Relaxed surfaces of AlGa11O18 (P3)

Miller indices refer to the conventional cell with roughly a = 5.0 Å, c = 13.4 Å. A slab's termination, or an adsorbate's site, needn't be the most stable one. Unless it was free, the lattice is the bulk crystal's, which may come from another functional.

A (0001) slab (AlGa11O18), relaxed in r2SCAN with the first 10 atoms held:
30
Lattice="4.9658 0 0 -2.4829 4.3005 0 0 0 26.7376" pbc="T T F"
Ga 0 2.867 11.447
O 1.73 0.126 12.288
O 3.992 1.435 12.288
O 1.727 2.74 12.288
Ga 0 0 13.112
Ga 2.483 1.434 13.693
O 3.459 0.006 14.536
O 0.759 1.302 14.536
O 3.231 2.993 14.536
Ga 0 2.867 15.336
Ga 2.483 1.434 7.666
O -0.718 1.373 7.776
O 1.653 2.992 7.776
O -0.935 4.236 7.776
Ga 0 2.867 8.674
Ga 0 0 9.019
O 0.766 1.533 10.023
O -1.538 2.871 10.023
O 0.772 4.197 10.023
Ga 2.483 1.434 10.893
Ga 0 0 15.942
O -0.753 1.559 16.799
O 1.509 2.869 16.799
O -0.757 4.173 16.799
Ga 2.483 1.434 17.809
Al 0 2.867 18.06
O 0.884 1.537 18.966
O -1.594 2.767 18.966
O 0.71 4.298 18.966
Ga 0 0 19.093

A (0001) slab (AlGa11O18), relaxed in r2SCAN with the first 12 atoms held:
30
Lattice="4.9658 0 0 -2.4829 4.3005 0 0 0 26.7536" pbc="T T F"
Ga 0 0 10.877
Ga 2.483 1.434 11.458
O 3.459 0.006 12.302
O 0.759 1.302 12.302
O 3.231 2.993 12.302
Ga 0 2.867 13.102
Ga 0 0 13.723
O -0.734 1.576 14.555
O 1.485 2.877 14.555
O -0.751 4.148 14.555
Ga 2.483 1.434 15.359
Al 0 2.867 15.875
Ga 0 0 7.659
O 0.831 1.558 7.775
O -1.549 2.802 7.775
O 0.718 4.241 7.775
Ga 2.483 1.434 8.677
Ga 0 2.867 9.016
O 1.72 0.099 10.023
O 4.02 1.44 10.023
O 1.708 2.761 10.023
O 3.222 0.051 16.747
O 0.916 1.485 16.747
O 3.31 2.765 16.747
Ga 0 0 17.738
Ga 2.483 1.434 18.1
O 1.543 0.067 18.984
O 4.136 1.303 18.984
O 1.769 2.931 18.984
Ga 0 2.867 19.061
